Relaxed surfaces of RuPt2Au2 (R-3m)

Miller indices refer to the conventional cell with roughly a = 2.8 Å, c = 34.7 Å. A slab's termination, or an adsorbate's site, needn't be the most stable one. Unless it was free, the lattice is the bulk crystal's, which may come from another functional.

A (0001) slab (2 Au, 2 Pt and 1 Ru atoms), relaxed in r2SCAN:
5
Lattice="2.7949 0 0 -1.3974 2.4204 0 0 0 23.5854" pbc="T T F"
Au 0 0 7.19
Pt 1.397 0.807 9.649
Ru 0 1.614 11.793
Pt 0 0 13.936
Au 1.397 0.807 16.396

A (0001) slab with H added as an adsorbate (14 Au, 1 H, 14 Pt and 7 Ru atoms), relaxed in r2SCAN with the first 21 atoms held:
36
Lattice="-1.3974 7.2613 0 -6.9872 2.4204 0 0 0 23.5854" pbc="T T F"
Au 0 0 5.94
Au -4.192 2.42 5.94
Au -1.397 2.42 5.94
Au -5.59 4.841 5.94
Au -2.795 4.841 5.94
Au -6.987 7.261 5.94
Au -4.192 7.261 5.94
Pt -1.397 0.807 8.399
Pt -5.59 3.227 8.399
Pt -2.795 3.227 8.399
Pt -6.987 5.648 8.399
Pt -4.192 5.648 8.399
Pt -1.397 5.648 8.399
Pt -5.59 8.068 8.399
Ru -2.795 1.614 10.543
Ru -6.987 4.034 10.543
Ru -4.192 4.034 10.543
Ru -1.397 4.034 10.543
Ru -5.59 6.454 10.543
Ru -2.795 6.454 10.543
Ru -6.987 8.875 10.543
Pt -0.016 0.008 12.7
Pt -4.19 2.418 12.689
Pt -1.4 2.42 12.689
Pt -5.59 4.841 12.685
Pt -2.794 4.823 12.7
Pt -6.972 7.271 12.7
Pt -4.191 7.264 12.689
Au -5.592 3.229 15.118
Au -6.985 5.649 15.118
Au -4.192 5.645 15.118
Au -1.397 5.648 15.126
Au -1.369 0.792 15.201
Au -2.797 3.259 15.201
Au -5.617 8.05 15.201
H -2.795 1.614 16.095

A (0001) slab with H added as an adsorbate (14 Au, 1 H, 14 Pt and 7 Ru atoms), relaxed in r2SCAN with the first 21 atoms held:
36
Lattice="-1.3974 7.2613 0 -6.9872 2.4204 0 0 0 23.5854" pbc="T T F"
Au 0 0 5.94
Au -4.192 2.42 5.94
Au -1.397 2.42 5.94
Au -5.59 4.841 5.94
Au -2.795 4.841 5.94
Au -6.987 7.261 5.94
Au -4.192 7.261 5.94
Pt -1.397 0.807 8.399
Pt -5.59 3.227 8.399
Pt -2.795 3.227 8.399
Pt -6.987 5.648 8.399
Pt -4.192 5.648 8.399
Pt -1.397 5.648 8.399
Pt -5.59 8.068 8.399
Ru -2.795 1.614 10.543
Ru -6.987 4.034 10.543
Ru -4.192 4.034 10.543
Ru -1.397 4.034 10.543
Ru -5.59 6.454 10.543
Ru -2.795 6.454 10.543
Ru -6.987 8.875 10.543
Pt 0 0 12.683
Pt -4.203 2.425 12.695
Pt -1.396 2.409 12.695
Pt -5.591 4.832 12.694
Pt -2.785 4.847 12.695
Pt -6.995 7.267 12.694
Pt -4.184 7.265 12.694
Au -2.795 3.227 15.114
Au -4.2 5.64 15.118
Au -6.99 5.659 15.118
Au -5.579 8.065 15.118
Au -1.414 0.817 15.218
Au -5.573 3.237 15.218
Au -1.398 5.628 15.218
H 0 0 16.153

A (0001) slab with H added as an adsorbate (14 Au, 1 H, 14 Pt and 7 Ru atoms), relaxed in r2SCAN with the first 21 atoms held:
36
Lattice="-1.3974 7.2613 0 -6.9872 2.4204 0 0 0 23.5854" pbc="T T F"
Au 0 0 5.94
Au -4.192 2.42 5.94
Au -1.397 2.42 5.94
Au -5.59 4.841 5.94
Au -2.795 4.841 5.94
Au -6.987 7.261 5.94
Au -4.192 7.261 5.94
Pt -1.397 0.807 8.399
Pt -5.59 3.227 8.399
Pt -2.795 3.227 8.399
Pt -6.987 5.648 8.399
Pt -4.192 5.648 8.399
Pt -1.397 5.648 8.399
Pt -5.59 8.068 8.399
Ru -2.795 1.614 10.543
Ru -6.987 4.034 10.543
Ru -4.192 4.034 10.543
Ru -1.397 4.034 10.543
Ru -5.59 6.454 10.543
Ru -2.795 6.454 10.543
Ru -6.987 8.875 10.543
Pt -6.972 2.426 12.696
Pt -4.204 2.431 12.696
Pt -1.397 2.418 12.687
Pt -5.592 4.825 12.696
Pt -2.797 4.842 12.687
Pt -6.985 7.262 12.687
Pt -4.192 7.261 12.68
Au -1.404 0.809 15.128
Au -2.789 3.225 15.129
Au -1.402 5.643 15.129
Au -6.988 5.654 15.129
Au -4.187 5.652 15.128
Au -5.588 8.062 15.128
Au -5.59 3.227 15.224
H -5.59 3.227 16.812

A (0001) slab with O2H added as an adsorbate (14 Au, 1 H, 2 O, 14 Pt and 7 Ru atoms), relaxed in r2SCAN with the first 21 atoms held:
38
Lattice="-1.3974 7.2613 0 -6.9872 2.4204 0 0 0 23.5854" pbc="T T F"
Au 0 0 5.94
Au -4.192 2.42 5.94
Au -1.397 2.42 5.94
Au -5.59 4.841 5.94
Au -2.795 4.841 5.94
Au -6.987 7.261 5.94
Au -4.192 7.261 5.94
Pt -1.397 0.807 8.399
Pt -5.59 3.227 8.399
Pt -2.795 3.227 8.399
Pt -6.987 5.648 8.399
Pt -4.192 5.648 8.399
Pt -1.397 5.648 8.399
Pt -5.59 8.068 8.399
Ru -2.795 1.614 10.543
Ru -6.987 4.034 10.543
Ru -4.192 4.034 10.543
Ru -1.397 4.034 10.543
Ru -5.59 6.454 10.543
Ru -2.795 6.454 10.543
Ru -6.987 8.875 10.543
Pt -4.191 2.418 12.681
Pt -1.396 2.421 12.687
Pt -5.593 4.841 12.67
Pt -2.784 4.842 12.691
Pt -7 7.269 12.697
Pt -4.189 7.26 12.681
Pt -1.398 7.255 12.691
Au -1.392 0.817 15.13
Au -5.567 3.227 15.1
Au -2.79 3.223 15.13
Au -6.973 5.632 15.126
Au -4.194 5.645 15.094
Au -5.572 8.063 15.12
Au -1.38 5.632 15.179
O -1.46 5.92 17.301
O -2.197 7.108 17.597
H -3.04 6.747 17.913

A (0001) slab with O2H added as an adsorbate (14 Au, 1 H, 2 O, 14 Pt and 7 Ru atoms), relaxed in r2SCAN with the first 21 atoms held:
38
Lattice="-1.3974 7.2613 0 -6.9872 2.4204 0 0 0 23.5854" pbc="T T F"
Au 0 0 5.94
Au -4.192 2.42 5.94
Au -1.397 2.42 5.94
Au -5.59 4.841 5.94
Au -2.795 4.841 5.94
Au -6.987 7.261 5.94
Au -4.192 7.261 5.94
Pt -1.397 0.807 8.399
Pt -5.59 3.227 8.399
Pt -2.795 3.227 8.399
Pt -6.987 5.648 8.399
Pt -4.192 5.648 8.399
Pt -1.397 5.648 8.399
Pt -5.59 8.068 8.399
Ru -2.795 1.614 10.543
Ru -6.987 4.034 10.543
Ru -4.192 4.034 10.543
Ru -1.397 4.034 10.543
Ru -5.59 6.454 10.543
Ru -2.795 6.454 10.543
Ru -6.987 8.875 10.543
Pt -4.204 2.424 12.698
Pt -1.399 2.414 12.684
Pt -5.593 4.837 12.684
Pt -2.798 4.838 12.675
Pt -6.98 7.261 12.674
Pt -4.178 7.271 12.703
Pt -1.398 7.26 12.678
Au -2.797 3.195 15.12
Au -4.202 5.603 15.118
Au -1.411 5.601 15.084
Au -6.988 5.653 15.089
Au -5.591 8.038 15.138
Au -1.422 0.756 15.154
Au -5.573 3.174 15.151
O -7.075 3.294 17.048
O -6.974 4.656 17.528
H -0.826 2.337 18.001
